Relaxed point defects in MgZnO2 (I-42d)

Each is one defect in a periodic cell, named by the atoms that it adds and removes. Nearby atoms may have rearranged, and its site needn't be the most stable one. Unless it was free, the lattice is the bulk crystal's, which may come from another functional.

One interstitial O atom (Mg20O41Zn20, charge -2), loosely relaxed in r2SCAN:
81
Lattice="-9.0817 4.5409 0 -4.5409 -9.0817 0 4.5409 0 9.1596" pbc="T T T"
Zn -6.838 -6.922 0.012
Mg -4.61 -4.66 0.004
Zn -6.839 -2.25 0.006
Mg -4.549 -0.037 0.026
Mg -9.12 0.322 0.013
Zn -6.783 2.276 0.001
Mg -9.081 4.366 0.063
O -9.7 2.418 0.291
O -12.291 -3.365 1
O -10.153 -5.669 1.145
O -3.488 -3.481 1.085
O -10.123 -1.028 1.102
O -5.682 -5.821 1.164
O -7.936 -3.44 1.152
O -5.634 -1.191 1.163
O -3.496 1.122 1.199
O -7.749 1.127 1.256
O -0.645 -0.148 1.891
Mg -4.617 -7.171 2.238
Zn -2.299 -4.571 2.24
Mg -9.087 -2.26 2.221
Mg -0.016 -2.086 2.167
Zn -6.799 -4.639 2.277
Zn -11.374 -4.549 2.254
Mg -4.508 -2.314 2.273
Mg -4.586 2.274 2.34
Zn -6.741 -0.046 2.355
Zn -2.353 0.192 2.55
O -3.426 -5.787 3.339
O -1.153 -3.342 3.33
O -5.651 -3.463 3.377
O -10.206 -3.373 3.403
O -7.956 -1.204 3.427
O -8.001 -5.666 3.475
O -3.445 -1.165 3.461
O -5.634 1.12 3.522
O -7.838 3.375 3.511
O -1.22 1.367 3.797
Mg -2.302 -6.847 4.533
Zn -4.493 -4.607 4.511
Zn -0.076 -4.55 4.455
Mg -6.826 -2.387 4.489
Mg -2.253 -2.275 4.54
Zn -0.017 -0.001 4.513
Zn -9.171 -4.539 4.602
Mg -6.799 2.214 4.644
Zn -4.529 -0.011 4.69
Mg -6.924 -6.642 4.792
O -5.706 -1.294 5.623
O -3.371 -7.963 5.731
O -1.179 -5.71 5.677
O 1.05 -3.471 5.656
O -7.954 -3.416 5.711
O -3.351 -3.423 5.683
O -1.169 -1.153 5.712
O -5.643 -5.554 5.795
O -3.427 1.154 5.822
O -5.7 3.38 5.781
Mg -6.968 -0.226 6.668
Zn -4.535 -6.814 6.844
Mg -2.281 -4.579 6.845
Zn -0.062 -2.339 6.839
Zn -0.103 -6.912 6.87
Mg -6.75 -4.41 6.905
Zn -4.454 -2.205 6.862
Mg 2.221 -0.057 6.884
Mg -2.241 0.021 6.872
Zn -4.599 2.263 7.056
O -5.807 0.826 7.664
O -3.256 3.456 7.94
O -1.163 -8.081 8.041
O -3.374 -5.698 8.021
O 1.04 -5.74 7.964
O -1.18 -3.473 8.028
O -5.551 -3.357 8.007
O 1.057 -1.179 7.989
O -1.081 1.107 8.009
O -3.389 -1.038 8.055
Zn 2.174 -2.529 8.91
Zn -6.709 -2.165 9.104
Mg -4.511 -4.555 9.15

One interstitial O atom (Mg20O41Zn20, charge -1, atomic moments summing to 0.9 μB), relaxed in r2SCAN:
81
Lattice="-9.0817 4.5409 0 -4.5409 -9.0817 0 4.5409 0 9.1596" pbc="T T T"
Zn -6.843 -6.891 0.003
Mg -4.556 -0.031 0.009
Mg -9.068 4.45 0.051
O -0.772 -1.91 0.419
O -10.185 -5.664 1.137
O -3.487 -3.483 1.102
O -12.385 -3.366 1.08
O -7.945 -3.434 1.14
O -10.146 -1.086 1.117
O -5.694 -5.772 1.153
O -5.639 -1.183 1.15
O -7.826 1.098 1.188
O -3.501 1.137 1.176
O -0.762 -0.374 1.851
Zn -2.273 -4.555 2.25
Mg -9.078 -2.276 2.249
Mg -9.06 2.346 2.22
Mg -4.567 -6.957 2.271
Zn -6.822 -4.608 2.284
Zn -11.366 -4.545 2.28
Mg -4.532 -2.319 2.275
Zn -6.762 -0.042 2.325
Mg -4.596 2.284 2.32
Zn -2.42 0.187 2.52
O -3.402 -5.738 3.379
O -10.203 -3.382 3.418
O -5.671 -3.449 3.399
O -1.128 -3.378 3.367
O -7.945 -1.194 3.426
O -7.992 -5.687 3.46
O -3.457 -1.18 3.456
O -5.652 1.121 3.487
O -7.849 3.363 3.494
O -1.17 1.317 3.655
Zn -4.509 -4.579 4.538
Mg -6.82 -2.35 4.525
Mg -2.254 -2.284 4.531
Zn -9.116 -0.02 4.507
Zn 0.002 -0.009 4.523
Mg -2.283 -6.836 4.552
Zn -9.139 -4.547 4.6
Mg -6.789 2.223 4.633
Mg -6.871 -6.696 4.71
Zn -4.54 -0.018 4.652
O -3.37 -7.967 5.723
O -1.161 -5.705 5.696
O -7.944 -3.42 5.716
O -3.354 -3.424 5.688
O -5.699 -1.247 5.664
O -1.163 -1.15 5.686
O -7.975 1.076 5.691
O -5.653 -5.605 5.771
O -3.398 1.137 5.765
O -5.687 3.378 5.773
Zn -4.531 -6.83 6.85
Mg -2.277 -4.576 6.845
Zn -0.053 -2.323 6.815
Mg -6.889 -0.159 6.754
Zn -0.054 -6.875 6.87
Mg -6.766 -4.464 6.886
Zn -4.473 -2.249 6.853
Mg -2.242 0 6.854
Mg 2.249 -0.041 6.884
Zn -4.544 2.262 6.971
O -5.72 0.912 7.794
O -1.148 -8.034 8.038
O -3.39 -5.689 8.012
O 1.084 -5.715 7.991
O -1.16 -3.466 8.006
O -5.598 -3.384 8.006
O 1.056 -1.157 7.968
O -3.375 -1.092 8.022
O -1.105 1.102 8.001
O -3.301 3.443 7.965
Zn 2.113 -2.501 8.928
Mg -4.523 -4.555 9.147
Zn -6.749 -2.226 9.133
Mg -0.064 -4.635 9.152
Zn -2.273 -2.275 9.155
Mg -4.528 0.12 9.15
Zn -2.248 2.267 9.151

One interstitial Mg atom (Mg21O40Zn20, charge +2), loosely relaxed in r2SCAN:
81
Lattice="-9.0817 4.5409 0 -4.5409 -9.0817 0 4.5409 0 9.1596" pbc="T T T"
Mg -4.532 -9.067 0.023
Zn -6.845 -6.851 0.003
Zn -11.301 -2.547 0.002
Zn -2.304 -1.982 0.031
Mg -8.793 0.02 0
Mg -4.595 0.033 0.006
Zn -6.763 2.332 0.012
Mg -2.256 -4.54 0.09
O -10.163 -5.631 1.15
O -3.414 -3.467 1.114
O -7.958 -3.391 1.136
O -10.182 -1.076 1.107
O -5.662 -1.15 1.142
O -3.423 -7.947 1.185
O -5.721 -5.72 1.186
O -1.094 -1.105 1.19
O -3.447 1.122 1.153
O -7.88 1.184 1.195
Mg -4.571 -6.825 2.32
Zn -6.862 -4.554 2.321
Zn -11.303 -4.536 2.331
Mg -9.063 -2.259 2.286
Mg -4.551 -2.282 2.286
Zn -6.759 0 2.342
Zn -2.286 0.042 2.331
Mg -9.028 2.304 2.315
Mg -4.539 2.284 2.302
Zn -2.283 -4.526 2.637
O -10.189 -3.354 3.445
O -5.676 -3.412 3.405
O -3.402 -1.173 3.407
O -7.939 -1.147 3.434
O -7.914 3.427 3.445
O -7.972 -5.688 3.47
O -3.431 -5.739 3.487
O -1.084 -3.341 3.469
O -5.656 1.169 3.461
O -1.151 1.155 3.467
Mg -6.805 -2.303 4.549
Mg -2.25 -6.834 4.617
Zn -9.079 -4.522 4.609
Zn -4.596 -4.541 4.602
Mg -2.259 -2.224 4.592
Zn -9.042 -0.004 4.596
Zn -4.514 -0.007 4.556
Zn 0.021 0.019 4.583
Mg -6.785 2.317 4.577
Mg -2.297 2.266 4.597
O -3.381 -7.938 5.739
O -5.706 -5.694 5.728
O -1.114 -5.674 5.732
O -3.383 -3.413 5.666
O -5.668 -1.174 5.674
O -1.133 -1.111 5.712
O -3.422 1.132 5.749
O -7.919 1.181 5.702
O -7.915 -3.383 5.753
O -5.687 3.418 5.769
Mg -6.782 0.003 6.677
Mg -2.291 -4.542 6.811
Zn -4.509 -2.28 6.823
Zn -0.013 -2.256 6.843
Mg -2.236 0.02 6.834
Zn -4.541 -6.813 6.868
Mg -6.816 -4.571 6.856
Zn -9.072 -2.273 6.877
Mg 2.275 0.036 6.875
Zn -4.533 2.288 6.881
O -1.107 -7.949 8.031
O -3.368 -5.671 7.993
O -5.621 -3.468 7.971
O -1.179 -3.404 7.956
O -3.354 -1.14 7.953
O 1.093 -1.069 7.999
O -1.159 1.144 8.014
O -3.419 3.43 8.038
O 1.192 -5.578 8.09
O -5.706 1.051 8.1
Mg -4.476 -4.563 9.144
Mg -0.265 -4.561 9.15
Zn -2.27 -2.272 9.151

One interstitial Zn atom (Mg20O40Zn21, charge +2), relaxed in r2SCAN:
81
Lattice="-9.0817 4.5409 0 -4.5409 -9.0817 0 4.5409 0 9.1596" pbc="T T T"
Mg -4.54 -9.076 0.013
Zn -6.769 2.323 0.005
Zn -2.265 -4.546 0.122
O -10.17 -5.64 1.144
O -7.958 -3.402 1.128
O -3.462 -3.449 1.122
O -10.157 -1.103 1.13
O -5.675 -1.147 1.138
O -3.453 1.113 1.143
O -3.431 -7.955 1.176
O -5.724 -5.725 1.172
O -1.104 -1.12 1.173
O -7.898 1.182 1.18
Mg -4.578 -6.83 2.306
Zn -6.863 -4.563 2.311
Zn -11.315 -4.55 2.321
Mg -9.048 -2.287 2.299
Mg -4.576 -2.272 2.294
Zn -6.78 0.004 2.326
Zn -2.295 0.026 2.312
Mg -9.04 2.298 2.306
Mg -4.547 2.273 2.292
Zn -2.271 -4.543 2.623
O -10.201 -3.368 3.44
O -5.692 -3.415 3.406
O -7.942 -1.152 3.433
O -3.411 -1.174 3.406
O -1.16 1.147 3.447
O -7.927 3.418 3.441
O -7.977 -5.698 3.458
O -3.438 -5.742 3.471
O -1.091 -3.348 3.463
O -5.666 1.161 3.452
Mg -2.266 -6.843 4.605
Zn -9.087 -4.535 4.594
Zn -4.6 -4.545 4.59
Mg -6.813 -2.303 4.556
Mg -2.268 -2.232 4.583
Zn -9.045 -0.009 4.593
Zn -4.523 -0.009 4.554
Zn 0.003 0.016 4.572
Mg -6.795 2.304 4.57
Mg -2.296 2.259 4.582
O -3.395 -7.946 5.73
O -5.712 -5.697 5.718
O -1.13 -5.679 5.718
O -7.927 -3.394 5.746
O -3.39 -3.419 5.66
O -5.674 -1.175 5.678
O -1.143 -1.119 5.704
O -3.418 1.126 5.737
O -7.922 1.168 5.701
O -5.697 3.41 5.76
Mg -6.791 -0.007 6.697
Mg -6.817 -4.572 6.85
Mg -2.299 -4.548 6.809
Zn -4.512 -2.284 6.819
Zn -0.017 -2.263 6.831
Mg -2.243 0.012 6.832
Zn -4.549 -6.816 6.862
Zn -0.022 -6.833 6.854
Mg 2.26 0.026 6.864
Zn -4.516 2.295 6.851
O -1.183 -3.408 7.946
O -1.121 -7.961 8.023
O -3.38 -5.675 7.986
O -5.63 -3.465 7.969
O -3.362 -1.146 7.951
O 1.087 -1.082 7.99
O -1.163 1.139 8.007
O -3.422 3.426 8.028
O 1.168 -5.599 8.069
O -5.695 1.052 8.075
Mg -4.487 -4.566 9.139
Mg -0.258 -4.561 9.141
Zn -2.27 -2.276 9.145
Zn -2.314 -6.853 9.155
Zn -6.781 -2.543 9.15
Zn 2.249 -2.008 9.155
Mg -4.275 0.012 9.15
Mg -0.059 0.022 9.157

O in place of one Mg atom (Mg19O41Zn20, charge +2, atomic moments summing to 1.8 μB), loosely relaxed in r2SCAN:
80
Lattice="-9.0817 4.5409 0 -4.5409 -9.0817 0 4.5409 0 9.1596" pbc="T T T"
Zn -6.831 -6.759 0.03
Mg -9.082 -4.518 0.017
Mg -4.539 -4.525 0.021
Zn -6.804 -2.276 0.015
Mg -9.07 -0.038 0.01
Mg -4.551 -0.016 0.004
Zn -6.741 2.171 0.137
O -0.796 -1.21 0.784
O -3.377 -3.374 1.14
O -3.429 1.146 1.139
O -10.208 -5.661 1.158
O -5.67 -5.659 1.154
O -7.971 -3.398 1.162
O -5.636 -1.153 1.16
O -10.206 -1.129 1.181
O -7.934 1.058 1.177
O -3.231 -7.777 1.332
Mg -4.593 -6.758 2.332
Zn -6.826 -4.522 2.304
Zn -2.267 -4.525 2.316
Mg -9.072 -2.269 2.315
Mg -4.533 -2.291 2.302
Zn -6.777 -0.071 2.342
Mg -8.98 2.23 2.298
Mg -4.549 2.293 2.311
Zn -11.31 -4.548 2.354
Zn -2.411 0.162 2.423
O -5.67 -3.401 3.45
O -1.117 -3.346 3.409
O -3.374 -1.153 3.421
O -5.66 1.148 3.444
O -7.937 3.398 3.44
O -7.941 -5.697 3.452
O -3.422 -5.661 3.455
O -10.208 -3.381 3.477
O -7.951 -1.168 3.477
O -1.143 1.157 3.455
Mg -6.813 -6.78 4.629
Mg -2.286 -6.79 4.591
Zn -9.068 -4.542 4.591
Zn -4.57 -4.532 4.635
Zn 0 -4.527 4.575
Mg -6.811 -2.302 4.597
Mg -2.261 -2.278 4.594
Zn -4.55 -0.016 4.596
Zn -0.001 -0.013 4.599
Mg -6.812 2.258 4.585
O -3.418 -7.924 5.724
O -1.159 -5.647 5.722
O -3.391 -3.406 5.735
O -5.685 -1.157 5.718
O -1.156 -1.129 5.732
O -7.929 1.135 5.732
O -3.386 1.138 5.747
O -5.69 3.402 5.737
O -5.755 -5.645 5.815
O -7.955 -3.409 5.767
Zn 0.012 -6.752 6.847
Mg -6.833 -0.051 6.846
Mg 2.232 -0.017 6.833
Zn -4.652 2.161 6.805
Zn -4.551 -6.799 6.887
Mg -6.871 -4.499 6.948
Mg -2.274 -4.523 6.889
Zn -4.541 -2.279 6.88
Zn -0.024 -2.287 6.863
Mg -2.275 -0.017 6.891
O -1.298 -7.766 7.863
O 1.124 -5.658 8.038
O -3.42 -5.649 8.028
O -5.702 -3.418 8.047
O -1.128 -3.424 8.031
O -3.403 -1.141 8.023
O 1.128 -1.107 8.005
O -5.686 1.043 8.003
O -1.156 1.133 8.035
O -3.604 3.351 8.22
Zn 2.204 -2.348 9.019
O -4.522 4.143 9.104
Zn -6.786 -2.219 9.156

O in place of one Mg atom (Mg19O41Zn20, charge -2), loosely relaxed in r2SCAN:
80
Lattice="-9.0817 4.5409 0 -4.5409 -9.0817 0 4.5409 0 9.1596" pbc="T T T"
Mg -9.096 -4.514 0.02
Zn -6.797 -2.272 0.003
Zn -11.342 -2.246 0.008
O -3.498 -3.506 1.11
O -10.129 -1.067 1.135
O -5.629 -1.137 1.136
O -7.926 1.165 1.148
O -10.169 -5.665 1.179
O -5.708 -5.701 1.171
O -7.957 -3.386 1.156
O -3.445 1.14 1.17
O -12.289 -3.198 1.317
O -1.645 -1.629 1.347
O -0.565 -0.503 1.257
Mg -9.049 2.367 2.244
Mg -4.547 -6.837 2.289
Zn -11.38 -4.529 2.284
Zn -6.812 -4.537 2.301
Zn -2.248 -4.533 2.276
Mg -9.094 -2.255 2.288
Mg -4.488 -2.271 2.263
Zn -6.798 0.009 2.273
Zn -2.249 0.103 2.336
Mg -4.531 2.287 2.316
O -3.402 -5.653 3.443
O -5.654 -3.368 3.409
O -1.087 -3.378 3.426
O -7.917 -1.154 3.418
O -5.669 1.151 3.438
O -7.942 -5.677 3.466
O -10.169 -3.372 3.476
O -3.417 -1.139 3.452
O -1.148 1.229 3.534
O -7.901 3.381 3.494
Mg -2.244 -2.261 4.539
Zn -9.075 -0.003 4.545
Mg -2.272 -6.803 4.567
Zn -9.076 -4.516 4.619
Zn -4.513 -4.506 4.573
Mg -6.789 -2.273 4.554
Zn -4.525 0.001 4.582
Zn 0.007 0.012 4.565
Mg -6.789 2.256 4.599
Mg -6.813 -6.747 4.661
O -3.404 -7.934 5.7
O -5.652 -5.599 5.734
O -1.148 -5.64 5.682
O -7.892 -3.375 5.717
O -3.348 -3.373 5.718
O -5.675 -1.158 5.704
O -1.157 -1.136 5.709
O -7.912 1.111 5.72
O -3.385 1.118 5.714
O -5.689 3.398 5.727
Zn -0.036 -2.311 6.819
Mg -6.804 -0.052 6.832
Zn -4.522 -6.783 6.874
Zn -0.005 -6.825 6.873
Mg -2.278 -4.563 6.856
Mg -6.805 -4.489 6.913
Zn -4.5 -2.254 6.867
Mg -2.237 0.03 6.865
Mg 2.277 0.007 6.861
Zn -4.523 2.308 6.903
O -1.294 -7.796 7.842
O 1.093 -1.141 7.943
O -5.669 1.062 7.949
O -3.234 3.284 7.86
O -3.435 -5.607 8.031
O -5.633 -3.37 8.017
O -1.146 -3.447 8.01
O -7.937 -1.109 7.992
O -3.364 -1.095 8.014
O -1.073 1.103 8.012
Zn 2.121 -2.443 8.965
Zn -2.267 -6.856 9.147
Mg -0.055 -4.631 9.144
Mg -4.496 0.048 9.149
Mg 0.04 -0.007 9.153
Zn -2.251 2.328 9.152

O in place of one Mg atom (Mg19O41Zn20, charge -4), loosely relaxed in r2SCAN:
80
Lattice="-9.0817 4.5409 0 -4.5409 -9.0817 0 4.5409 0 9.1596" pbc="T T T"
Mg -4.598 -4.798 0.004
Zn -6.862 -2.337 0.027
Zn -6.718 2.236 0.008
O -4.454 -7.039 0.12
Zn -6.578 -6.889 0.057
Mg -9.155 -4.502 0.06
O -3.531 -3.506 1.103
O -5.658 -1.191 1.132
O -10.168 -0.905 1.058
O -7.87 1.088 1.13
O -3.388 1.076 1.129
O -10.125 -5.754 1.217
O -8.123 -3.307 1.206
O -1.242 -1.366 1.16
O -5.89 -5.492 1.368
O -11.561 -2.963 1.777
Mg -4.404 -6.864 2.083
Zn -2.2 -0.096 2.171
Mg -9.075 2.202 2.193
Zn -2.32 -4.562 2.263
Mg -4.583 -2.363 2.273
Mg -9.474 -2.3 2.264
Zn -6.849 -0.116 2.298
Mg -4.437 2.203 2.302
Zn -7.009 -4.411 2.418
Zn -11.182 -4.641 2.471
O -1.092 1.108 3.292
O -1.138 -3.403 3.4
O -8.054 -1.205 3.405
O -3.406 -1.232 3.381
O -5.642 1.072 3.387
O -7.935 3.282 3.374
O -3.452 -5.645 3.478
O -5.76 -3.313 3.525
O -7.964 -5.756 3.55
O -10.063 -3.488 3.759
Zn -0.086 -0.13 4.436
Mg -6.677 -6.85 4.533
Mg -2.293 -2.347 4.539
Zn -4.454 -0.043 4.522
Mg -6.778 2.204 4.495
Mg -2.313 -6.871 4.622
Zn -0.067 -4.581 4.574
Zn -4.586 -4.529 4.575
Mg -6.929 -2.23 4.648
Zn -8.975 -4.611 4.821
O -3.573 -8.072 5.563
O -7.936 1.155 5.617
O -5.643 -5.706 5.735
O -1.224 -5.621 5.683
O -3.418 -3.396 5.738
O -1.172 -1.241 5.686
O -5.658 -1.105 5.658
O -3.287 1.072 5.651
O -5.715 3.261 5.734
O -7.878 -3.4 5.887
Mg 2.115 -0.144 6.737
Mg -6.716 0.123 6.74
Mg -2.192 -0.034 6.84
Zn -4.412 -6.871 6.911
Mg -6.732 -4.56 6.937
Mg -2.342 -4.613 6.889
Zn -0.068 -2.442 6.868
Zn -4.568 -2.25 6.867
Zn -4.414 2.296 6.877
Zn -0.022 -6.908 7.161
O -1.756 -7.684 7.491
O -7.859 -0.883 7.784
O -5.588 1.137 7.931
O -3.182 3.256 7.928
O -5.675 -3.354 8.04
O 1.066 -1.263 7.964
O -3.355 -1.122 7.975
O -1.049 1.023 8.01
O -3.526 -5.585 8.069
O -1.207 -3.515 8.055
Zn 2.242 -2.403 9.12
Zn -6.981 -2.214 9.109
Mg -4.466 0.048 9.086
Mg 0.063 -0.08 9.158

O in place of one Mg atom (Mg19O41Zn20, charge +1, atomic moments summing to 0.9 μB), loosely relaxed in r2SCAN:
80
Lattice="-9.0817 4.5409 0 -4.5409 -9.0817 0 4.5409 0 9.1596" pbc="T T T"
Zn -6.817 -6.766 0.017
Mg -9.094 -4.505 0.024
Mg -4.543 -4.54 0.017
Zn -6.808 -2.276 0.015
Zn -11.366 -2.232 0.023
Mg -9.069 -0.033 0.011
Mg -4.535 -0.014 -0.001
Zn -6.729 2.179 0.135
O -0.812 -1.258 0.793
O -3.386 -3.38 1.135
O -3.434 1.143 1.15
O -10.199 -5.664 1.167
O -5.676 -5.648 1.169
O -7.972 -3.388 1.169
O -5.628 -1.152 1.154
O -10.192 -1.113 1.176
O -7.921 1.056 1.175
O -3.281 -7.797 1.301
Mg -4.562 -6.777 2.308
Zn -11.341 -4.511 2.318
Zn -6.826 -4.519 2.31
Zn -2.274 -4.545 2.313
Mg -9.091 -2.262 2.317
Mg -4.531 -2.293 2.3
Zn -6.773 -0.072 2.339
Mg -8.973 2.229 2.295
Mg -4.543 2.299 2.315
Zn -2.39 0.166 2.416
O -1.118 -3.343 3.398
O -3.369 -1.152 3.414
O -5.657 1.149 3.445
O -7.933 3.392 3.438
O -7.941 -5.693 3.462
O -3.438 -5.653 3.474
O -10.205 -3.377 3.485
O -5.673 -3.388 3.456
O -7.946 -1.167 3.472
O -1.141 1.167 3.461
Mg -6.805 -6.773 4.631
Mg -2.288 -6.79 4.593
Zn -9.076 -4.527 4.598
Zn -4.573 -4.531 4.644
Zn -0.007 -4.529 4.57
Mg -6.821 -2.301 4.605
Mg -2.257 -2.281 4.587
Zn -4.543 -0.015 4.591
Zn 0.011 -0.009 4.59
Mg -6.808 2.267 4.582
O -3.422 -7.93 5.724
O -1.162 -5.634 5.711
O -3.386 -3.393 5.738
O -5.681 -1.153 5.712
O -1.155 -1.13 5.725
O -7.924 1.137 5.721
O -3.379 1.134 5.741
O -5.692 3.4 5.738
O -5.765 -5.639 5.83
O -7.949 -3.41 5.774
Mg -6.835 -0.051 6.84
Zn -4.644 2.165 6.803
Zn -4.534 -6.788 6.894
Zn -0.016 -6.769 6.874
Mg -2.276 -4.532 6.887
Zn -4.546 -2.28 6.887
Zn -0.02 -2.29 6.856
Mg -2.265 -0.014 6.887
Mg 2.256 0.007 6.856
Mg -6.888 -4.497 6.975
O -1.298 -7.78 7.88
O -3.435 -5.622 8.039
O 1.126 -5.644 8.024
O -5.704 -3.406 8.048
O -1.13 -3.422 8.029
O -3.397 -1.133 8.021
O 1.128 -1.116 7.996
O -5.682 1.038 7.991
O -1.145 1.129 8.033
O -3.586 3.301 8.206
Zn 2.206 -2.356 9.017
O -4.528 4.095 9.102

O in place of one Mg atom (Mg19O41Zn20, charge -1, atomic moments summing to 0.9 μB), loosely relaxed in r2SCAN:
80
Lattice="-9.0817 4.5409 0 -4.5409 -9.0817 0 4.5409 0 9.1596" pbc="T T T"
Mg -4.565 -4.572 0.003
Mg -9.112 -4.514 0.018
Zn -11.385 -2.272 0.002
Zn -6.813 -2.272 0
Zn -6.791 2.278 0.003
O -0.132 -0.699 0.744
O -3.437 -3.422 1.135
O -10.173 -1.106 1.138
O -5.635 -1.146 1.14
O -7.924 1.102 1.141
O -10.193 -5.672 1.168
O -5.687 -5.652 1.179
O -7.972 -3.387 1.156
O -3.451 1.161 1.16
O -3.263 -7.792 1.317
O -1.365 -1.283 1.288
Mg -4.554 -6.801 2.292
Zn -11.351 -4.535 2.305
Zn -6.835 -4.528 2.31
Zn -2.255 -4.549 2.286
Mg -9.098 -2.26 2.3
Mg -4.545 -2.292 2.288
Zn -6.788 -0.015 2.29
Mg -8.986 2.293 2.257
Mg -4.551 2.298 2.312
Zn -2.372 0.113 2.376
O -3.411 -5.658 3.449
O -5.681 -3.378 3.443
O -1.097 -3.364 3.394
O -7.93 -1.153 3.431
O -3.416 -1.168 3.43
O -5.672 1.151 3.442
O -7.948 -5.689 3.464
O -10.181 -3.381 3.481
O -1.152 1.168 3.454
O -7.927 3.385 3.471
Mg -6.808 -6.78 4.626
Mg -2.272 -6.801 4.582
Zn -9.074 -4.525 4.627
Zn -4.537 -4.527 4.595
Mg -6.814 -2.27 4.586
Mg -2.246 -2.277 4.554
Zn -9.076 0.009 4.556
Zn -4.541 -0.003 4.588
Zn 0.007 0.004 4.58
Mg -6.801 2.266 4.598
O -3.413 -7.938 5.703
O -5.681 -5.638 5.737
O -1.153 -5.628 5.686
O -7.915 -3.382 5.739
O -3.366 -3.384 5.717
O -5.687 -1.139 5.719
O -1.158 -1.137 5.711
O -7.921 1.13 5.727
O -3.384 1.111 5.704
O -5.7 3.4 5.732
Zn -0.021 -2.283 6.845
Zn -4.528 -6.791 6.885
Zn -0.018 -6.811 6.888
Mg -6.831 -4.512 6.913
Mg -2.275 -4.549 6.869
Zn -4.529 -2.273 6.867
Mg -6.81 -0.02 6.859
Mg -2.254 0.013 6.869
Mg 2.283 0.022 6.877
Zn -4.535 2.293 6.879
O -1.297 -7.784 7.876
O -3.266 3.261 7.894
O -3.445 -5.6 8.029
O 1.138 -5.633 8.012
O -5.67 -3.385 8.018
O -1.138 -3.427 8.018
O -3.387 -1.115 8.004
O 1.118 -1.125 7.987
O -5.672 1.098 8.003
O -1.091 1.093 8.008
Zn 2.173 -2.364 9.038
Zn -2.263 -6.795 9.154
Mg -4.516 0 9.152
Mg 0.019 0 9.158

O in place of one Mg atom (Mg19O41Zn20, charge -3, atomic moments summing to 0.9 μB), loosely relaxed in r2SCAN:
80
Lattice="-9.0817 4.5409 0 -4.5409 -9.0817 0 4.5409 0 9.1596" pbc="T T T"
Zn -6.739 -6.843 0.031
Mg -9.135 -4.517 0.037
Zn -6.847 -2.306 0.006
Zn -6.744 2.243 0.003
O -4.322 -7.533 0.19
O -3.5 -3.461 1.108
O -5.65 -1.177 1.125
O -10.169 -1.006 1.084
O -7.894 1.093 1.137
O -3.414 1.088 1.146
O -10.126 -5.749 1.197
O -5.798 -5.566 1.215
O -8.048 -3.356 1.175
O -1.253 -1.349 1.219
O -11.777 -3.036 1.786
Mg -4.506 -6.882 2.104
Zn -2.217 -0.074 2.208
Mg -9.072 2.22 2.225
Zn -2.311 -4.566 2.252
Zn -6.911 -4.483 2.349
Mg -9.264 -2.27 2.281
Mg -4.556 -2.323 2.278
Zn -6.811 -0.068 2.287
Mg -4.468 2.208 2.319
Zn -11.192 -4.67 2.444
O -1.137 1.137 3.346
O -3.479 -5.633 3.442
O -1.133 -3.426 3.412
O -7.987 -1.183 3.408
O -3.426 -1.204 3.417
O -5.653 1.095 3.42
O -7.934 3.293 3.417
O -7.941 -5.731 3.501
O -5.737 -3.342 3.468
O -10.06 -3.449 3.644
Mg -2.319 -6.849 4.53
Mg -2.282 -2.325 4.534
Zn -0.059 -0.069 4.456
Mg -6.793 2.205 4.548
Mg -6.731 -6.832 4.573
Zn -0.047 -4.59 4.574
Zn -4.581 -4.525 4.575
Mg -6.876 -2.254 4.615
Zn -4.489 -0.038 4.565
Zn -8.991 -4.585 4.749
O -3.504 -8.022 5.593
O -5.666 -5.676 5.736
O -1.207 -5.667 5.672
O -3.408 -3.395 5.728
O -1.171 -1.192 5.675
O -5.684 -1.129 5.697
O -7.94 1.12 5.665
O -3.333 1.088 5.675
O -5.707 3.316 5.721
O -7.882 -3.393 5.835
Zn -0.056 -2.362 6.835
Mg 2.17 -0.085 6.772
Mg -6.779 0.045 6.807
Mg -2.221 -0.017 6.845
Zn -4.477 -6.845 6.875
Mg -6.784 -4.553 6.946
Mg -2.323 -4.606 6.856
Zn -4.554 -2.264 6.877
Zn -4.48 2.281 6.891
Zn -0.011 -6.876 7.054
O -1.605 -7.708 7.629
O 1.15 -5.512 7.899
O -3.21 3.226 7.906
O -3.499 -5.606 8.042
O -1.203 -3.464 8.003
O -5.68 -3.371 8.044
O 1.09 -1.219 7.956
O -3.373 -1.114 7.986
O -1.056 1.038 8.001
O -5.643 1.106 7.956
Mg -0.054 -4.618 9.141
Zn 2.269 -2.332 9.127
Mg 0.055 -0.062 9.149
Mg -4.499 0.035 9.113
Zn -6.961 -2.279 9.158
